Relaxed surfaces of P4Ta16C8Se8Cs (P3m1)

Miller indices refer to the conventional cell with roughly a = 6.6 Å, c = 17.9 Å. A slab's termination, or an adsorbate's site, needn't be the most stable one. Unless it was free, the lattice is the bulk crystal's, which may come from another functional.

A (0001) slab (16 C, 2 Cs, 8 P, 16 Se and 32 Ta atoms), relaxed in r2SCAN with the first 41 atoms held:
74
Lattice="6.6162 0 0 0 11.4596 0 0 0 34.2252" pbc="T T F"
Cs 0 7.665 7.28
Se 3.308 9.551 10.045
Se 1.655 0.959 10.058
Se 4.961 0.959 10.058
Se 0 3.82 10.05
Se 3.308 3.816 10.057
Se 1.669 6.675 10.061
Se 4.948 6.675 10.061
Se 0 9.574 10.063
Ta 0 1.915 11.831
Ta 3.308 1.91 11.832
Ta 1.649 4.772 11.831
Ta 4.967 4.772 11.831
Ta 0 7.64 11.832
Ta 3.308 7.645 11.831
Ta 1.659 10.502 11.831
Ta 4.957 10.502 11.831
C 0 0 12.957
C 3.308 0 12.961
C 1.654 2.865 12.961
C 4.962 2.865 12.961
C 0 5.73 12.961
C 3.308 5.73 12.957
C 1.654 8.595 12.961
C 4.962 8.595 12.961
Ta 1.654 0.955 14.097
Ta 4.962 0.955 14.097
Ta 0 3.82 14.098
Ta 3.308 3.82 14.097
Ta 1.654 6.685 14.097
Ta 4.962 6.685 14.097
Ta 0 9.55 14.097
Ta 3.308 9.55 14.098
P 0 1.91 15.849
P 3.308 1.91 15.849
P 1.654 4.775 15.849
P 4.962 4.775 15.849
P 0 7.64 15.849
P 3.308 7.64 15.849
P 1.654 10.505 15.849
P 4.962 10.505 15.849
Ta 1.656 0.953 17.531
Ta 4.96 0.953 17.531
Ta 0 3.817 17.534
Ta 3.308 3.817 17.532
Ta 1.654 6.687 17.531
Ta 4.963 6.687 17.531
Ta 0 9.549 17.529
Ta 3.308 9.551 17.535
C 3.308 0 18.695
C 1.655 2.862 18.694
C 4.961 2.862 18.694
C 0 5.731 18.685
C 3.308 5.732 18.688
C 1.654 8.598 18.687
C 4.962 8.598 18.687
C 0 11.458 18.692
Ta 0 1.898 19.884
Ta 3.308 1.908 19.891
Ta 1.655 4.785 19.885
Ta 4.961 4.785 19.885
Ta 0 7.644 19.889
Ta 3.308 7.643 19.89
Ta 1.645 10.503 19.889
Ta 4.971 10.503 19.889
Se 0 -0.001 21.691
Se 1.636 2.879 21.666
Se 4.98 2.879 21.666
Se 0 5.738 21.674
Se 3.308 5.733 21.68
Se 1.652 8.592 21.677
Se 4.964 8.592 21.677
Se 3.308 11.434 21.667
Cs 3.308 1.904 24.46

A (0001) slab (16 C, 2 Cs, 8 P, 16 Se and 32 Ta atoms), relaxed in r2SCAN with the first 41 atoms held:
74
Lattice="6.6162 0 0 0 11.4596 0 0 0 34.2252" pbc="T T F"
Cs 3.308 1.89 7.259
Se 0 0 10.041
Se 3.308 5.731 10.046
Se 1.639 2.876 10.06
Se 4.977 2.876 10.06
Se 0 5.734 10.055
Se 1.653 8.591 10.055
Se 4.963 8.591 10.055
Se 3.308 11.435 10.061
Ta 0 1.904 11.843
Ta 3.308 1.91 11.841
Ta 1.66 4.778 11.843
Ta 4.957 4.778 11.843
Ta 0 7.64 11.841
Ta 3.308 7.633 11.843
Ta 1.649 10.508 11.843
Ta 4.968 10.508 11.843
C 0 0 13.037
C 3.308 0 13.037
C 1.654 2.865 13.037
C 4.962 2.865 13.037
C 0 5.73 13.037
C 3.308 5.73 13.037
C 1.654 8.595 13.037
C 4.962 8.595 13.037
Ta 1.656 0.956 14.197
Ta 4.961 0.956 14.197
Ta 0 3.82 14.193
Ta 3.308 3.818 14.197
Ta 1.653 6.686 14.197
Ta 4.964 6.686 14.197
Ta 0 9.548 14.197
Ta 3.308 9.55 14.193
P 0 1.91 15.876
P 3.308 1.91 15.876
P 1.654 4.775 15.876
P 4.962 4.775 15.876
P 0 7.64 15.876
P 3.308 7.64 15.876
P 1.654 10.505 15.876
P 4.962 10.505 15.876
Ta 1.655 0.959 17.629
Ta 4.962 0.959 17.629
Ta 0 3.82 17.628
Ta 3.308 3.819 17.627
Ta 1.654 6.684 17.631
Ta 4.962 6.684 17.631
Ta 0 9.552 17.633
Ta 3.308 9.552 17.629
C 0 0.002 18.767
C 3.308 0.006 18.761
C 1.653 2.861 18.764
C 4.963 2.861 18.764
C 0 5.727 18.767
C 3.308 5.73 18.769
C 1.652 8.6 18.764
C 4.964 8.6 18.764
Ta 0 1.907 19.902
Ta 3.308 1.91 19.901
Ta 1.654 4.757 19.892
Ta 4.962 4.757 19.892
Ta 0 7.639 19.889
Ta 3.308 7.654 19.884
Ta 1.665 10.515 19.894
Ta 4.952 10.515 19.894
Se 1.656 0.958 21.675
Se 4.96 0.958 21.675
Se 0 3.817 21.677
Se 3.308 3.814 21.674
Se 1.671 6.674 21.657
Se 4.945 6.674 21.657
Se 0 9.575 21.657
Se 3.308 9.553 21.678
Cs 0 7.646 24.437

A (0001) slab with O added as an adsorbate (16 C, 2 Cs, 1 O, 8 P, 16 Se and 32 Ta atoms), relaxed in r2SCAN with the first 41 atoms held:
75
Lattice="6.6162 0 0 0 11.4596 0 0 0 34.2252" pbc="T T F"
Cs 0 7.665 7.28
Se 3.308 9.551 10.045
Se 1.655 0.959 10.058
Se 4.961 0.959 10.058
Se 0 3.82 10.05
Se 3.308 3.816 10.057
Se 1.669 6.675 10.061
Se 4.948 6.675 10.061
Se 0 9.574 10.063
Ta 0 1.915 11.831
Ta 3.308 1.91 11.832
Ta 1.649 4.772 11.831
Ta 4.967 4.772 11.831
Ta 0 7.64 11.832
Ta 3.308 7.645 11.831
Ta 1.659 10.502 11.831
Ta 4.957 10.502 11.831
C 0 0 12.957
C 3.308 0 12.961
C 1.654 2.865 12.961
C 4.962 2.865 12.961
C 0 5.73 12.961
C 3.308 5.73 12.957
C 1.654 8.595 12.961
C 4.962 8.595 12.961
Ta 1.654 0.955 14.097
Ta 4.962 0.955 14.097
Ta 0 3.82 14.098
Ta 3.308 3.82 14.097
Ta 1.654 6.685 14.097
Ta 4.962 6.685 14.097
Ta 0 9.55 14.097
Ta 3.308 9.55 14.098
P 0 1.91 15.849
P 3.308 1.91 15.849
P 1.654 4.775 15.849
P 4.962 4.775 15.849
P 0 7.64 15.849
P 3.308 7.64 15.849
P 1.654 10.505 15.849
P 4.962 10.505 15.849
Ta 4.969 0.949 17.53
Ta 1.647 0.951 17.531
Ta 0 3.823 17.535
Ta 3.308 3.82 17.532
Ta 1.653 6.687 17.531
Ta 4.963 6.686 17.532
Ta 3.308 9.547 17.529
Ta 0.001 9.555 17.529
C 3.309 0.014 18.681
C 1.662 2.868 18.687
C 4.953 2.867 18.685
C 0 5.732 18.685
C 3.308 5.732 18.686
C 1.651 8.584 18.68
C 4.966 8.584 18.68
C -0.001 -0.001 18.756
Ta 3.311 1.92 19.885
Ta 6.612 1.958 19.879
Ta 1.656 4.781 19.889
Ta 4.959 4.775 19.892
Ta 0 7.637 19.888
Ta 3.308 7.642 19.891
Ta 1.693 10.476 19.878
Ta 4.926 10.473 19.879
Se 0.001 0.005 21.561
Se 1.652 2.882 21.677
Se 4.957 2.873 21.689
Se 3.308 5.735 21.679
Se 6.615 5.734 21.676
Se 1.654 8.586 21.684
Se 4.964 8.583 21.684
Se 3.32 11.449 21.668
O 0.037 0.063 23.256
Cs 2.136 1.063 24.699

A (0001) slab with O added as an adsorbate (16 C, 2 Cs, 1 O, 8 P, 16 Se and 32 Ta atoms), relaxed in r2SCAN with the first 41 atoms held:
75
Lattice="6.6162 0 0 0 11.4596 0 0 0 34.2252" pbc="T T F"
Cs 3.308 1.89 7.259
Se 0 0 10.041
Se 3.308 5.731 10.046
Se 1.639 2.876 10.06
Se 4.977 2.876 10.06
Se 0 5.734 10.055
Se 1.653 8.591 10.055
Se 4.963 8.591 10.055
Se 3.308 11.435 10.061
Ta 0 1.904 11.843
Ta 3.308 1.91 11.841
Ta 1.66 4.778 11.843
Ta 4.957 4.778 11.843
Ta 0 7.64 11.841
Ta 3.308 7.633 11.843
Ta 1.649 10.508 11.843
Ta 4.968 10.508 11.843
C 0 0 13.037
C 3.308 0 13.037
C 1.654 2.865 13.037
C 4.962 2.865 13.037
C 0 5.73 13.037
C 3.308 5.73 13.037
C 1.654 8.595 13.037
C 4.962 8.595 13.037
Ta 1.656 0.956 14.197
Ta 4.961 0.956 14.197
Ta 0 3.82 14.193
Ta 3.308 3.818 14.197
Ta 1.653 6.686 14.197
Ta 4.964 6.686 14.197
Ta 0 9.548 14.197
Ta 3.308 9.55 14.193
P 0 1.91 15.876
P 3.308 1.91 15.876
P 1.654 4.775 15.876
P 4.962 4.775 15.876
P 0 7.64 15.876
P 3.308 7.64 15.876
P 1.654 10.505 15.876
P 4.962 10.505 15.876
Ta 1.655 0.957 17.63
Ta 4.962 0.956 17.629
Ta 3.314 3.815 17.625
Ta 6.61 3.817 17.625
Ta 1.654 6.683 17.647
Ta 4.962 6.676 17.625
Ta 0 9.56 17.628
Ta 3.307 9.561 17.626
C 4.963 8.599 18.75
C 0.001 0 18.767
C 3.308 0.003 18.764
C 1.654 2.864 18.762
C 4.963 2.856 18.766
C 3.312 5.723 18.768
C 6.612 5.721 18.768
C 1.652 8.608 18.761
Ta 3.309 1.906 19.905
Ta 6.615 1.904 19.905
Ta 1.655 4.736 19.901
Ta 4.961 4.757 19.888
Ta 3.329 7.664 19.885
Ta 6.593 7.654 19.887
Ta 1.662 10.515 19.897
Ta 4.956 10.513 19.899
Se 1.662 6.689 21.587
Se 1.656 0.957 21.679
Se 4.962 0.955 21.678
Se 3.312 3.814 21.681
Se 6.613 3.817 21.682
Se 4.948 6.664 21.655
Se 0.004 9.563 21.668
Se 3.308 9.552 21.681
O 1.659 6.766 23.287
Cs 6.127 7.719 24.682

A (0001) slab with O added as an adsorbate (16 C, 2 Cs, 1 O, 8 P, 16 Se and 32 Ta atoms), relaxed in r2SCAN with the first 41 atoms held:
75
Lattice="6.6162 0 0 0 11.4596 0 0 0 34.2252" pbc="T T F"
Cs 0 7.665 7.28
Se 3.308 9.551 10.045
Se 1.655 0.959 10.058
Se 4.961 0.959 10.058
Se 0 3.82 10.05
Se 3.308 3.816 10.057
Se 1.669 6.675 10.061
Se 4.948 6.675 10.061
Se 0 9.574 10.063
Ta 0 1.915 11.831
Ta 3.308 1.91 11.832
Ta 1.649 4.772 11.831
Ta 4.967 4.772 11.831
Ta 0 7.64 11.832
Ta 3.308 7.645 11.831
Ta 1.659 10.502 11.831
Ta 4.957 10.502 11.831
C 0 0 12.957
C 3.308 0 12.961
C 1.654 2.865 12.961
C 4.962 2.865 12.961
C 0 5.73 12.961
C 3.308 5.73 12.957
C 1.654 8.595 12.961
C 4.962 8.595 12.961
Ta 1.654 0.955 14.097
Ta 4.962 0.955 14.097
Ta 0 3.82 14.098
Ta 3.308 3.82 14.097
Ta 1.654 6.685 14.097
Ta 4.962 6.685 14.097
Ta 0 9.55 14.097
Ta 3.308 9.55 14.098
P 0 1.91 15.849
P 3.308 1.91 15.849
P 1.654 4.775 15.849
P 4.962 4.775 15.849
P 0 7.64 15.849
P 3.308 7.64 15.849
P 1.654 10.505 15.849
P 4.962 10.505 15.849
Ta 1.655 0.958 17.532
Ta 4.96 0.955 17.529
Ta 0 3.818 17.534
Ta 3.308 3.817 17.531
Ta 1.654 6.692 17.533
Ta 4.963 6.684 17.531
Ta 0.006 9.545 17.526
Ta 3.303 9.549 17.531
C 3.319 0.004 18.683
C 6.605 0.005 18.682
C 1.654 2.863 18.696
C 4.961 2.864 18.696
C 0.004 5.718 18.682
C 3.305 5.718 18.683
C 1.655 8.596 18.747
C 4.963 8.614 18.676
Ta 3.311 1.907 19.892
Ta 6.611 1.899 19.889
Ta 1.655 4.776 19.886
Ta 4.96 4.782 19.893
Ta 3.352 7.62 19.882
Ta 6.574 7.621 19.883
Ta 1.645 10.549 19.871
Ta 4.973 10.51 19.883
Se 1.656 8.605 21.573
Se 0.001 0 21.692
Se 1.64 2.874 21.672
Se 4.97 2.872 21.682
Se 0.001 5.732 21.683
Se 3.306 5.73 21.686
Se 4.965 8.594 21.688
Se 3.311 11.432 21.659
O 1.671 8.678 23.236
Cs 3.207 1.712 24.531

A (0001) slab (16 C, 2 Cs, 8 P, 16 Se and 32 Ta atoms), relaxed in r2SCAN with the first 41 atoms held:
74
Lattice="6.6162 0 0 0 11.4596 0 0 0 34.2252" pbc="T T F"
Cs 0 7.665 7.28
Se 3.308 9.551 10.045
Se 1.655 0.959 10.058
Se 4.961 0.959 10.058
Se 0 3.82 10.05
Se 3.308 3.816 10.057
Se 1.669 6.675 10.061
Se 4.948 6.675 10.061
Se 0 9.574 10.063
Ta 0 1.915 11.831
Ta 3.308 1.91 11.832
Ta 1.649 4.772 11.831
Ta 4.967 4.772 11.831
Ta 0 7.64 11.832
Ta 3.308 7.645 11.831
Ta 1.659 10.502 11.831
Ta 4.957 10.502 11.831
C 0 0 12.957
C 3.308 0 12.961
C 1.654 2.865 12.961
C 4.962 2.865 12.961
C 0 5.73 12.961
C 3.308 5.73 12.957
C 1.654 8.595 12.961
C 4.962 8.595 12.961
Ta 1.654 0.955 14.097
Ta 4.962 0.955 14.097
Ta 0 3.82 14.098
Ta 3.308 3.82 14.097
Ta 1.654 6.685 14.097
Ta 4.962 6.685 14.097
Ta 0 9.55 14.097
Ta 3.308 9.55 14.098
P 0 1.91 15.849
P 3.308 1.91 15.849
P 1.654 4.775 15.849
P 4.962 4.775 15.849
P 0 7.64 15.849
P 3.308 7.64 15.849
P 1.654 10.505 15.849
P 4.962 10.505 15.849
Ta 1.654 0.953 17.533
Ta 4.962 0.952 17.53
Ta 0 3.819 17.534
Ta 3.308 3.819 17.532
Ta 1.654 6.687 17.531
Ta 4.962 6.685 17.533
Ta 0.001 9.548 17.528
Ta 3.308 9.549 17.53
C 1.654 2.864 18.693
C 4.962 2.863 18.694
C 3.309 5.732 18.686
C 6.615 5.732 18.686
C 1.654 8.596 18.688
C 4.962 8.594 18.685
C 0 11.458 18.692
C 3.308 11.458 18.692
Ta 3.313 1.911 19.886
Ta 6.611 1.91 19.887
Ta 1.654 4.786 19.884
Ta 4.962 4.777 19.891
Ta 0 7.642 19.889
Ta 3.308 7.642 19.889
Ta 1.654 10.497 19.885
Ta 4.963 10.494 19.88
Se 1.654 2.888 21.664
Se 4.962 2.867 21.687
Se -0.001 5.735 21.676
Se 3.309 5.735 21.676
Se 1.654 8.592 21.681
Se 4.962 8.588 21.677
Se 3.325 11.445 21.666
Se 6.601 11.445 21.667
Cs 1.664 0.963 24.473
